Relaxed structures from a DFT study of an N vacancy near the interface of Al2O3 on GaN(0001)

They can include metastable forms and reference structures, such as a clean host or a free molecule. Learned potentials proposed many of the starting structures, and made any amorphous part.

A periodic cell (Al52Ga75H4N74O79, charge -4, net moment 1 μB), relaxed in r2SCAN:
284
Lattice="11.4785 0 0 -0.4415 11.47 0 -0.3313 -0.3754 23.6772" pbc="T T T"
N 7.87 5.508 0.015
N 8.755 2.473 0.107
N 2.527 4.029 0.084
N 10.975 4.81 0.133
N 4.754 6.273 0.144
N 6.955 8.567 0.131
N 6.544 0.184 0.225
N 0.339 1.714 0.183
N 1.686 7.086 0.209
N 10.03 7.846 0.244
N 3.905 9.388 0.167
N 9.158 10.903 0.27
Ga 5.163 1.496 0.681
Ga 2.159 2.215 0.722
Ga 7.364 3.752 0.686
Ga 2.541 10.642 0.747
Ga 10.489 3.036 0.797
Ga 4.318 4.482 0.762
Ga 9.585 6.022 0.81
Ga 6.558 6.761 0.776
Ga 3.477 7.586 0.816
Ga 0.335 8.387 0.785
Ga 5.661 9.838 0.842
Ga 10.971 11.36 0.799
Ga 8.304 0.747 0.861
Ga 1.241 5.292 0.856
Ga 8.682 9.094 0.88
N 5.186 1.451 2.657
N 2.118 2.22 2.675
N 10.515 3.012 2.736
N 7.401 3.741 2.67
N 4.319 4.493 2.703
N 9.623 6.029 2.744
N 6.545 6.792 2.719
N 3.458 7.574 2.713
N 0.295 8.41 2.665
N 2.538 10.63 2.696
N 10.944 11.414 2.729
N 8.286 0.712 2.779
N 1.255 5.331 2.779
N 8.701 9.114 2.789
N 5.637 9.864 2.767
Ga 5.645 3.222 3.347
Ga 6.504 0.187 3.381
Ga 3.43 0.937 3.355
Ga 0.359 1.722 3.376
Ga 8.742 2.506 3.387
Ga 2.549 4.011 3.391
Ga 10.99 4.799 3.434
Ga 7.858 5.511 3.375
Ga 4.759 6.285 3.364
Ga 10.06 7.83 3.377
Ga 6.948 8.575 3.413
Ga 3.849 9.331 3.403
Ga 0.78 10.125 3.398
Ga 9.179 10.897 3.401
Ga 1.642 7.191 3.588
N 6.511 0.145 5.327
N 3.433 0.884 5.31
N 0.35 1.689 5.328
N 8.769 2.473 5.339
N 5.67 3.186 5.303
N 2.574 3.92 5.325
N 7.894 5.497 5.323
N 4.85 6.225 5.295
N 9.989 7.818 5.314
N 3.817 9.238 5.347
N 0.758 10.108 5.335
N 9.175 10.885 5.346
N 11.048 4.793 5.379
N 6.951 8.582 5.352
Ga 0.412 8.159 5.812
Ga 4.327 4.471 5.923
Ga 6.56 6.777 5.949
Ga 3.258 7.286 5.919
Ga 8.285 0.679 5.962
Ga 5.185 1.417 5.951
Ga 2.117 2.175 5.972
Ga 10.556 3.005 5.984
Ga 7.424 3.729 5.957
Ga 9.667 6.026 5.964
Ga 8.731 9.095 5.973
Ga 5.577 9.813 5.96
Ga 2.53 10.556 5.963
Ga 10.949 11.372 5.991
Ga 1.425 5.453 6.075
N 8.29 0.659 7.924
N 5.177 1.435 7.909
N 2.105 2.173 7.948
N 7.418 3.728 7.918
N 4.322 4.489 7.888
N 9.614 6.009 7.93
N 6.548 6.8 7.907
N 3.435 7.562 7.942
N 0.352 8.299 7.92
N 8.76 9.084 7.933
N 5.629 9.868 7.919
N 2.534 10.608 7.928
N -0.079 -0.102 7.957
N 10.517 2.939 7.956
N 1.214 5.208 8.109
Ga 8.741 2.438 8.539
Ga 5.639 3.219 8.509
Ga 4.764 6.289 8.483
Ga 6.976 8.603 8.511
Ga 3.858 9.334 8.531
Ga 6.511 0.185 8.551
Ga 3.422 0.902 8.578
Ga 0.354 1.659 8.624
Ga 2.581 3.947 8.565
Ga 10.905 4.731 8.597
Ga 7.853 5.521 8.555
Ga 1.673 7.04 8.564
Ga 10.088 7.783 8.558
Ga 0.785 10.052 8.582
Ga 9.195 10.869 8.572
N 4.783 6.304 10.428
N 6.487 0.238 10.513
N 8.738 2.435 10.494
N 5.638 3.238 10.452
N 2.62 3.947 10.546
N 7.814 5.523 10.535
N 10.068 7.742 10.545
N 6.988 8.655 10.457
N 3.855 9.367 10.498
N 9.216 10.877 10.531
N 3.405 0.908 10.552
N 0.347 1.624 10.642
N 10.859 4.727 10.595
N 1.696 7.019 10.596
N 0.802 10.011 10.582
Ga 7.398 3.709 11.049
Ga 1.224 5.197 10.976
Ga 10.474 2.913 11.142
Ga 4.381 4.545 11.078
Ga 6.509 6.86 11.061
Ga 3.483 7.574 11.076
Ga 8.778 9.096 11.074
Ga 5.629 9.912 11.052
Ga 8.279 0.652 11.175
Ga 5.144 1.508 11.173
Ga 2.125 2.193 11.205
Ga 0.341 8.228 11.24
Ga 2.535 10.598 11.203
Ga 9.535 6.01 11.274
Ga -0.508 11.26 11.284
H 8.299 0.599 12.712
O 1.105 5.006 12.84
O 6.566 7.378 12.841
O 7.314 3.368 12.892
O 4.775 4.777 12.943
O 3.875 7.51 12.899
O 9.06 8.965 12.926
O 5.348 9.995 12.887
O 4.79 1.929 12.969
O 1.834 2.425 13.062
O 10.395 2.979 13.11
O -0.257 10.695 13.101
O 2.557 10.848 13.115
O 9.007 6.135 13.16
O 0.209 7.855 13.191
Al 8.124 7.675 13.648
Al 5.603 3.312 13.746
Al 0.516 3.566 13.776
Al 5.285 8.378 13.796
Al 8.731 2.906 13.883
Al 4.016 6.069 13.918
Al 0.829 6.365 13.916
Al 4.176 10.89 13.928
Al 10.561 9.194 14.053
Al 1.121 11.15 14.288
Al 2.844 2.406 14.532
O 8.629 1.337 14.756
O -0.305 5.25 14.832
O 2.412 6.2 14.766
Al 9.328 5.746 14.919
O 6.957 8.618 14.859
O 5.513 0.466 15.028
O 4.112 3.594 15.019
O 4.245 9.418 14.975
O 0.396 0.805 15.134
O 5.068 6.854 15.075
O 9.64 7.635 15.119
O 6.63 2.981 15.248
O 8.962 4.02 15.191
O 0.715 9.659 15.247
O 9.433 10.247 15.215
Al 10.129 0.503 15.338
O 3.018 0.774 15.265
O 1.351 3.161 15.367
Al 7.003 1.179 15.594
O 7.513 5.939 15.676
Al 7.954 9.638 15.941
Al 6.488 7.319 16.126
Al 7.454 4.22 16.302
Al 4.472 0.85 16.513
Al 2.403 6.488 16.512
Al 0.612 1.956 16.608
Al -0.177 5.045 16.625
O 7.238 11.09 16.553
Al 4.348 3.965 16.741
Al 4.055 9.157 16.661
O 10.31 1.411 16.827
O 2.562 8.219 16.844
Al 0.974 9.148 16.896
O 9.719 5.833 16.956
O 0.748 6.442 16.958
Al 9.618 7.62 17.02
O 7.964 8.277 17.087
O 6.138 1.438 17.216
O 3.817 2.381 17.324
O 5.319 8.062 17.346
O 5.925 4.521 17.392
O 3.244 5.23 17.412
O 10.771 8.909 17.439
O -0.067 3.521 17.49
O 3.969 10.753 17.454
O 8.509 3.818 17.773
Al 9.594 2.472 18.006
Al 7.155 0.375 18.076
O 1.461 1.359 18.069
O 1.56 9.879 18.472
O 8.501 1.208 18.741
Al 9.066 5.366 18.688
Al 3.368 2.357 19.037
O 9.696 7.238 18.995
Al 5.067 7.689 19.064
Al 10.253 9.3 19.13
Al 1.521 0 19.196
Al 5.909 4.66 19.229
O 5.901 10.811 19.246
O 2.137 3.683 19.302
O 8.66 10.135 19.301
O -0.641 11.014 19.319
Al 0.316 3.477 19.381
O 10.73 4.977 19.392
Al 2.931 5.33 19.368
O 4.651 6.022 19.408
O 3.743 8.826 19.393
Al 4.083 10.668 19.353
O 10.574 2.199 19.501
O 1.693 6.655 19.464
O 3.397 0.623 19.569
Al 1.946 8.461 19.642
Al 9.857 0.51 19.669
O 4.839 3.285 19.686
O 7.555 5.224 19.698
Al -0.183 6.671 19.794
O 6.5 8.107 19.916
Al 7.108 9.699 19.856
O 0.124 8.501 20.053
O 1.585 -0.253 21.107
O 6.756 2.116 21.323
O 0.547 3.659 21.288
O 3.057 5.132 21.279
O 3.972 10.638 21.297
O 9.312 0.635 21.392
O 2.044 8.684 21.445
O 3.39 2.304 21.504
O 5.818 4.797 21.497
O 10.775 6.321 21.522
Al 5.263 2.956 21.591
O 8.987 3.873 21.567
O 7.241 9.771 21.617
Al 3.159 0.475 21.689
Al 7.618 5.146 21.67
O 8.013 6.939 21.692
O 4.82 7.658 21.706
O 10.01 9.276 21.675
Al 0.477 9.623 21.752
Al 8.364 2.151 21.908
Al 2.233 3.662 21.896
Al 6.625 8.083 21.893
Al 10.624 4.535 21.952
Al 4.48 5.909 21.98
Al 3.664 9.025 22.013
Al 9.622 7.536 22.113
Al 8.763 10.491 22.143
H -0.013 1.324 22.838
H 6.25 -0.224 22.882
H 1.357 6.704 22.867
N 3.095 0.532 23.634
N 5.265 2.879 23.622
N 0.462 9.751 23.661

A periodic cell (Al52Ga75H4N74O79, charge -4, net moment 1 μB), relaxed in r2SCAN:
284
Lattice="11.4785 0 0 -0.4415 11.47 0 -0.3313 -0.3754 23.6772" pbc="T T T"
N 2.552 3.99 0.04
N 7.88 5.497 0.018
N 0.813 10.073 0.029
N 8.754 2.454 0.099
N 10.956 4.777 0.088
N 4.779 6.252 0.121
N 6.988 8.551 0.14
N 6.56 0.179 0.22
N 0.353 1.676 0.181
N 1.712 7.052 0.198
N 3.933 9.389 0.151
N 10.081 7.83 0.287
N 9.175 10.881 0.283
Ga 5.175 1.487 0.685
Ga 2.169 2.198 0.719
Ga 7.372 3.741 0.687
Ga 10.495 3.002 0.773
Ga 4.321 4.475 0.753
Ga 1.24 5.233 0.77
Ga 9.598 6.003 0.812
Ga 6.565 6.749 0.784
Ga 3.51 7.577 0.777
Ga 5.691 9.83 0.83
Ga 2.562 10.627 0.752
Ga 10.992 11.324 0.818
Ga 8.319 0.729 0.863
Ga 0.393 8.327 0.88
Ga 8.715 9.069 0.907
N 1.215 5.201 2.65
N 5.194 1.455 2.661
N 2.122 2.197 2.672
N 10.498 2.951 2.705
N 7.399 3.736 2.671
N 4.308 4.503 2.699
N 9.619 6.017 2.743
N 6.548 6.789 2.729
N 3.522 7.598 2.652
N 5.688 9.873 2.748
N 2.554 10.63 2.694
N 10.974 11.358 2.745
N 8.304 0.691 2.777
N 0.414 8.291 2.792
N 8.757 9.08 2.817
Ga 5.631 3.238 3.346
Ga 6.519 0.195 3.38
Ga 3.433 0.937 3.358
Ga 0.362 1.69 3.369
Ga 8.731 2.488 3.383
Ga 2.529 4.002 3.378
Ga 10.959 4.743 3.377
Ga 7.854 5.512 3.38
Ga 4.747 6.307 3.376
Ga 10.127 7.793 3.434
Ga 6.979 8.572 3.417
Ga 3.891 9.356 3.362
Ga 0.82 10.069 3.44
Ga 9.199 10.878 3.415
Ga 1.799 6.957 3.601
N 6.525 0.222 5.324
N 3.407 0.973 5.311
N 0.332 1.693 5.323
N 8.704 2.467 5.333
N 5.614 3.262 5.302
N 2.486 4.027 5.329
N 10.829 4.689 5.306
N 7.817 5.545 5.326
N 4.694 6.356 5.323
N 3.933 9.482 5.289
N 10.114 7.816 5.367
N 6.986 8.604 5.357
N 0.776 10.108 5.362
N 9.18 10.889 5.359
Ga 3.131 7.714 5.819
Ga 5.169 1.474 5.944
Ga 7.386 3.76 5.949
Ga 4.25 4.564 5.916
Ga 1.094 5.524 5.854
Ga 6.469 6.822 5.95
Ga 8.285 0.688 5.97
Ga 2.082 2.254 5.971
Ga 10.484 2.953 5.977
Ga 9.615 6.041 5.96
Ga 8.791 9.078 5.977
Ga 5.654 9.897 5.958
Ga 2.532 10.635 5.961
Ga -0.516 11.368 5.992
Ga 0.595 8.124 6.099
N 8.282 0.675 7.932
N 5.166 1.464 7.903
N 2.085 2.204 7.945
N 7.398 3.747 7.911
N 4.298 4.521 7.878
N 9.59 6.028 7.93
N 6.526 6.825 7.906
N 3.416 7.58 7.916
N 8.748 9.099 7.939
N 5.624 9.897 7.918
N 2.524 10.642 7.933
N -0.088 -0.078 7.963
N 10.495 2.954 7.951
N 1.198 5.249 8.035
N 0.307 8.349 8.095
Ga 8.721 2.461 8.539
Ga 5.612 3.252 8.498
Ga 2.544 3.994 8.531
Ga 7.83 5.54 8.546
Ga 4.736 6.323 8.467
Ga 6.963 8.626 8.507
Ga 3.843 9.353 8.518
Ga 6.497 0.213 8.552
Ga 3.41 0.938 8.572
Ga 0.337 1.685 8.619
Ga 10.903 4.758 8.568
Ga 1.662 7.057 8.557
Ga 10.046 7.794 8.603
Ga 0.78 10.104 8.628
Ga 9.189 10.883 8.576
N 5.621 3.26 10.444
N 4.771 6.324 10.422
N 6.473 0.26 10.514
N 3.393 0.932 10.549
N 8.722 2.456 10.492
N 2.602 3.969 10.528
N 7.798 5.539 10.53
N 6.976 8.675 10.456
N 3.844 9.386 10.491
N 9.205 10.893 10.54
N 0.332 1.645 10.64
N 10.849 4.746 10.577
N 1.69 7.032 10.604
N 10.04 7.753 10.581
N 0.797 10.046 10.617
Ga 7.379 3.728 11.047
Ga 1.212 5.215 10.972
Ga 5.617 9.93 11.046
Ga 10.461 2.936 11.131
Ga 4.362 4.567 11.066
Ga 6.496 6.877 11.054
Ga 3.474 7.592 11.074
Ga 8.759 9.116 11.092
Ga 8.266 0.673 11.172
Ga 5.131 1.532 11.169
Ga 2.112 2.219 11.193
Ga 0.33 8.245 11.23
Ga 2.533 10.623 11.209
Ga 9.52 6.017 11.277
Ga -0.521 11.285 11.3
H 8.287 0.626 12.71
O 1.091 5.013 12.834
O 6.567 7.386 12.838
O 7.303 3.381 12.89
O 4.759 4.783 12.939
O 3.877 7.525 12.897
O 9.049 8.982 12.943
O 5.348 10.003 12.884
O 4.783 1.94 12.968
O 1.829 2.436 13.056
O 10.385 2.99 13.101
O -0.269 10.713 13.116
O 2.559 10.859 13.121
O 9.001 6.135 13.164
O 0.203 7.867 13.193
Al 5.595 3.321 13.746
Al 8.124 7.676 13.651
Al 0.508 3.574 13.771
Al 5.289 8.383 13.793
Al 8.722 2.909 13.878
Al 4.012 6.081 13.912
Al 0.821 6.374 13.911
Al 4.178 10.89 13.929
Al 10.56 9.202 14.057
Al 1.121 11.158 14.296
Al 2.841 2.412 14.525
O 8.626 1.337 14.752
O -0.309 5.253 14.829
O 2.408 6.205 14.759
Al 9.326 5.744 14.921
O 6.957 8.616 14.864
O 5.507 0.471 15.028
O 4.111 3.593 15.023
O 4.25 9.419 14.974
O 0.393 0.811 15.139
O 5.067 6.855 15.073
O 9.639 7.633 15.124
O 6.628 2.981 15.246
O 8.96 4.018 15.19
O 9.437 10.248 15.229
Al 10.127 0.506 15.338
O 3.011 0.782 15.269
O 0.72 9.665 15.252
O 1.345 3.167 15.362
Al 7 1.179 15.593
O 7.513 5.936 15.682
Al 7.958 9.634 15.946
Al 6.489 7.316 16.127
Al 7.454 4.216 16.303
Al 4.468 0.85 16.514
Al 2.407 6.485 16.506
O 7.234 11.086 16.55
Al 0.611 1.958 16.609
Al -0.17 5.042 16.619
Al 4.35 3.959 16.745
Al 4.061 9.151 16.659
O 10.303 1.419 16.824
O 2.568 8.215 16.841
Al 0.98 9.142 16.897
O 9.724 5.825 16.958
O 0.751 6.441 16.954
Al 9.622 7.614 17.024
O 7.968 8.274 17.093
O 6.138 1.435 17.218
O 3.818 2.377 17.333
O 5.323 8.057 17.349
O 5.927 4.516 17.394
O 3.246 5.229 17.412
O 10.778 8.903 17.442
O -0.051 3.524 17.493
O 3.973 10.747 17.452
O 8.508 3.811 17.776
Al 9.579 2.457 18.016
Al 7.151 0.365 18.074
O 1.448 1.35 18.072
O 1.566 9.866 18.477
O 8.499 1.188 18.749
Al 9.074 5.36 18.688
O 9.708 7.229 18.994
Al 3.39 2.348 19.053
Al 5.082 7.682 19.069
Al 10.268 9.289 19.134
Al 1.529 -0.01 19.199
Al 5.922 4.654 19.231
O 5.908 10.791 19.242
O 2.153 3.671 19.309
O 8.675 10.121 19.313
Al 4.088 10.655 19.349
O -0.63 11.004 19.329
Al 0.325 3.457 19.369
O 10.73 4.96 19.41
Al 2.937 5.324 19.362
O 4.661 6.015 19.412
O 3.751 8.814 19.4
O 10.571 2.188 19.498
O 1.696 6.644 19.463
O 3.392 0.604 19.558
Al 1.95 8.45 19.647
Al 9.863 0.494 19.674
O 4.863 3.272 19.686
O 7.565 5.231 19.695
Al -0.179 6.661 19.799
O 6.52 8.093 19.919
Al 7.12 9.688 19.861
O 0.131 8.489 20.064
O 1.593 -0.276 21.127
O 6.753 2.07 21.321
O 0.554 3.632 21.274
O 3.073 5.118 21.267
O 3.984 10.632 21.288
O 9.325 0.617 21.399
O 3.409 2.279 21.479
O 8.975 3.848 21.545
O 5.84 4.778 21.487
O 10.789 6.307 21.528
O 2.059 8.666 21.451
Al 5.278 2.936 21.589
O 7.257 9.76 21.622
Al 3.169 0.455 21.695
Al 7.633 5.14 21.673
O 8.048 6.931 21.711
O 4.846 7.647 21.705
O 10.034 9.262 21.704
Al 0.494 9.597 21.783
Al 8.361 2.128 21.903
Al 2.249 3.638 21.86
Al 10.618 4.509 21.912
Al 6.653 8.07 21.901
Al 4.5 5.893 21.961
Al 3.686 9.016 22
Al 9.658 7.523 22.152
Al 8.779 10.474 22.156
H 0.007 1.272 22.837
H 6.265 -0.215 22.877
H 1.35 6.723 22.858
N 3.11 0.517 23.635
N 5.275 2.867 23.622

A periodic cell (Al52Ga75H4N74O79, charge -3), relaxed in r2SCAN:
284
Lattice="11.4785 0 0 -0.4415 11.47 0 -0.3313 -0.3754 23.6772" pbc="T T T"
N 2.553 3.99 0.041
N 7.88 5.497 0.023
N 0.813 10.074 0.032
N 8.756 2.453 0.104
N 10.957 4.776 0.089
N 4.78 6.252 0.124
N 6.989 8.551 0.142
N 6.561 0.179 0.224
N 0.354 1.675 0.184
N 1.712 7.052 0.199
N 3.934 9.389 0.151
N 10.082 7.83 0.29
N 9.175 10.88 0.286
Ga 5.176 1.485 0.687
Ga 2.17 2.199 0.72
Ga 7.374 3.741 0.689
Ga 10.496 3.003 0.776
Ga 4.322 4.476 0.754
Ga 1.24 5.233 0.772
Ga 9.599 6.003 0.813
Ga 6.567 6.749 0.785
Ga 3.512 7.577 0.776
Ga 5.692 9.83 0.83
Ga 2.563 10.628 0.752
Ga 10.992 11.322 0.821
Ga 8.321 0.729 0.865
Ga 0.393 8.327 0.881
Ga 8.716 9.069 0.909
N 5.195 1.453 2.662
N 2.124 2.198 2.673
N 10.502 2.952 2.708
N 7.401 3.734 2.673
N 4.31 4.502 2.7
N 1.218 5.204 2.653
N 9.622 6.016 2.744
N 6.551 6.788 2.73
N 3.526 7.598 2.651
N 5.689 9.872 2.748
N 2.554 10.63 2.695
N 10.975 11.358 2.748
N 8.306 0.691 2.78
N 0.416 8.29 2.794
N 8.758 9.08 2.818
Ga 5.633 3.237 3.346
Ga 6.52 0.194 3.38
Ga 3.434 0.936 3.359
Ga 0.364 1.69 3.37
Ga 8.734 2.488 3.384
Ga 2.531 4.001 3.378
Ga 10.962 4.745 3.379
Ga 7.856 5.511 3.379
Ga 4.751 6.306 3.374
Ga 10.128 7.793 3.433
Ga 6.981 8.571 3.417
Ga 3.892 9.357 3.36
Ga 0.821 10.068 3.441
Ga 9.2 10.877 3.416
Ga 1.807 6.958 3.594
N 6.524 0.218 5.323
N 3.407 0.971 5.311
N 0.334 1.691 5.324
N 8.708 2.467 5.333
N 5.615 3.259 5.301
N 2.486 4.03 5.33
N 10.837 4.695 5.309
N 7.819 5.543 5.325
N 4.699 6.353 5.321
N 3.924 9.472 5.288
N 10.112 7.814 5.367
N 6.985 8.603 5.356
N 0.778 10.099 5.365
N 9.181 10.888 5.36
Ga 3.138 7.698 5.813
Ga 5.17 1.472 5.942
Ga 7.387 3.759 5.947
Ga 4.253 4.561 5.915
Ga 1.098 5.522 5.863
Ga 6.473 6.82 5.948
Ga 8.285 0.687 5.967
Ga 2.083 2.253 5.971
Ga 10.488 2.955 5.976
Ga 9.614 6.04 5.96
Ga 8.789 9.078 5.976
Ga 5.649 9.893 5.955
Ga 2.532 10.634 5.962
Ga -0.514 11.365 5.993
Ga 0.579 8.125 6.103
N 8.284 0.674 7.929
N 5.166 1.463 7.901
N 2.086 2.205 7.945
N 7.399 3.746 7.909
N 4.298 4.52 7.876
N 9.59 6.028 7.93
N 6.526 6.823 7.905
N 3.413 7.58 7.909
N 8.748 9.099 7.939
N 5.623 9.895 7.915
N 2.524 10.642 7.933
N -0.086 -0.077 7.964
N 10.498 2.955 7.951
N 1.198 5.251 8.033
N 0.305 8.351 8.098
Ga 6.498 0.211 8.547
Ga 8.722 2.46 8.537
Ga 5.614 3.251 8.494
Ga 2.546 3.995 8.53
Ga 7.829 5.539 8.545
Ga 4.735 6.323 8.464
Ga 6.962 8.625 8.505
Ga 3.843 9.352 8.515
Ga 3.411 0.938 8.572
Ga 0.338 1.685 8.62
Ga 10.902 4.759 8.568
Ga 1.661 7.06 8.557
Ga 10.045 7.795 8.604
Ga 0.78 10.105 8.63
Ga 9.189 10.883 8.575
N 5.621 3.261 10.437
N 4.771 6.323 10.418
N 6.476 0.258 10.506
N 3.393 0.934 10.547
N 8.722 2.458 10.488
N 2.601 3.971 10.525
N 7.798 5.539 10.527
N 6.977 8.674 10.453
N 3.843 9.388 10.488
N 9.207 10.894 10.538
N 0.334 1.647 10.641
N 10.849 4.748 10.574
N 1.69 7.035 10.601
N 10.04 7.753 10.58
N 0.798 10.047 10.617
Ga 7.378 3.728 11.044
Ga 1.212 5.218 10.97
Ga 5.618 9.93 11.042
Ga 10.46 2.938 11.129
Ga 4.363 4.566 11.062
Ga 6.496 6.877 11.054
Ga 3.475 7.593 11.071
Ga 8.758 9.117 11.093
Ga 8.267 0.675 11.17
Ga 5.137 1.53 11.16
Ga 2.115 2.221 11.198
Ga 0.33 8.246 11.228
Ga 2.535 10.625 11.21
Ga 9.518 6.018 11.274
Ga -0.521 11.286 11.3
H 8.291 0.63 12.707
O 1.087 5.02 12.828
O 6.571 7.385 12.836
O 7.304 3.387 12.885
O 4.75 4.775 12.934
O 3.879 7.523 12.891
O 9.052 8.983 12.94
O 5.35 10.003 12.878
O 4.808 1.922 12.956
O 1.829 2.446 13.059
O 10.382 2.995 13.093
O -0.268 10.72 13.112
O 2.56 10.863 13.119
O 9.008 6.136 13.156
O 0.206 7.871 13.184
Al 5.593 3.312 13.741
Al 8.129 7.677 13.651
Al 0.499 3.585 13.771
Al 5.291 8.384 13.791
Al 8.718 2.908 13.876
Al 4.014 6.081 13.908
Al 0.822 6.379 13.909
Al 4.182 10.895 13.922
Al 10.561 9.208 14.057
Al 1.121 11.163 14.3
Al 2.818 2.419 14.545
O 8.623 1.337 14.75
O -0.308 5.253 14.822
O 2.409 6.205 14.754
Al 9.327 5.743 14.917
O 6.957 8.616 14.861
O 5.502 0.472 15.031
O 4.107 3.585 15.021
O 4.252 9.421 14.968
O 0.388 0.814 15.142
O 5.067 6.854 15.069
O 9.639 7.631 15.118
O 6.628 2.982 15.241
O 8.963 4.017 15.187
O 0.717 9.665 15.249
O 9.436 10.248 15.228
Al 10.122 0.507 15.343
O 3 0.786 15.272
O 1.329 3.175 15.366
Al 6.997 1.179 15.592
O 7.515 5.937 15.675
Al 7.956 9.635 15.945
Al 6.489 7.316 16.123
Al 7.455 4.217 16.299
Al 4.464 0.851 16.515
Al 2.409 6.487 16.502
Al 0.6 1.958 16.616
Al -0.167 5.039 16.614
O 7.234 11.088 16.55
Al 4.349 3.959 16.743
Al 4.062 9.153 16.654
O 10.295 1.422 16.828
O 2.569 8.217 16.837
O 0.752 6.443 16.944
Al 0.98 9.141 16.896
O 9.727 5.823 16.957
Al 9.622 7.612 17.021
O 7.968 8.272 17.09
O 6.136 1.437 17.218
O 3.814 2.378 17.335
O 5.322 8.057 17.347
O 5.927 4.519 17.39
O 3.245 5.229 17.41
O 10.779 8.9 17.44
O -0.051 3.528 17.499
O 3.97 10.747 17.452
O 8.505 3.812 17.776
Al 9.571 2.457 18.023
Al 7.148 0.365 18.075
O 1.442 1.351 18.075
O 1.564 9.865 18.479
Al 9.075 5.359 18.689
O 8.494 1.186 18.757
O 9.707 7.226 18.993
Al 3.395 2.35 19.057
Al 5.08 7.682 19.067
Al 10.268 9.289 19.132
Al 1.527 -0.01 19.2
Al 5.923 4.654 19.226
O 5.905 10.79 19.242
O 2.155 3.67 19.317
O 8.675 10.119 19.319
Al 4.085 10.654 19.349
O -0.631 11.003 19.334
Al 0.324 3.454 19.371
O 10.727 4.957 19.422
Al 2.936 5.325 19.361
O 4.661 6.014 19.414
O 3.749 8.812 19.406
O 10.567 2.187 19.503
O 1.692 6.644 19.462
O 3.39 0.605 19.562
Al 1.947 8.449 19.649
Al 9.861 0.493 19.677
O 4.867 3.272 19.689
O 7.564 5.229 19.698
Al -0.182 6.66 19.803
O 6.517 8.093 19.922
Al 7.118 9.688 19.862
O 0.127 8.489 20.068
O 1.591 -0.274 21.132
O 6.752 2.066 21.331
O 0.555 3.627 21.28
O 3.071 5.122 21.271
O 3.983 10.632 21.291
O 9.326 0.617 21.405
O 3.414 2.28 21.484
O 5.839 4.777 21.495
O 10.79 6.308 21.533
O 2.056 8.665 21.454
Al 5.279 2.938 21.591
O 8.973 3.847 21.551
O 7.255 9.76 21.625
Al 3.169 0.455 21.695
Al 7.632 5.139 21.672
O 8.047 6.93 21.715
O 4.846 7.647 21.711
O 10.035 9.261 21.713
Al 0.492 9.598 21.783
Al 8.361 2.126 21.907
Al 2.251 3.64 21.859
Al 10.618 4.508 21.909
Al 6.653 8.069 21.901
Al 4.501 5.893 21.961
Al 3.684 9.015 21.998
Al 9.657 7.523 22.154
Al 8.777 10.473 22.157
H 0.007 1.271 22.841
H 6.266 -0.214 22.88
H 1.35 6.723 22.859
N 3.11 0.519 23.639
N 5.276 2.867 23.629
